Relaxed crystal structures

NaAlF4 (Pnc2), relaxed in r2SCAN:
{"group": "Pnc2", "cell": {"a": 5.559, "b": 4.661, "c": 5.291}, "sites": [["Na", "2b", 0.5, 0, 0.335], ["Al", "2a", 0, 0, -0.0037], ["F", "4c", 0.891, 0.2485, 0.251], ["F", "4c", 0.2824, 0.1605, 0.0058]]}
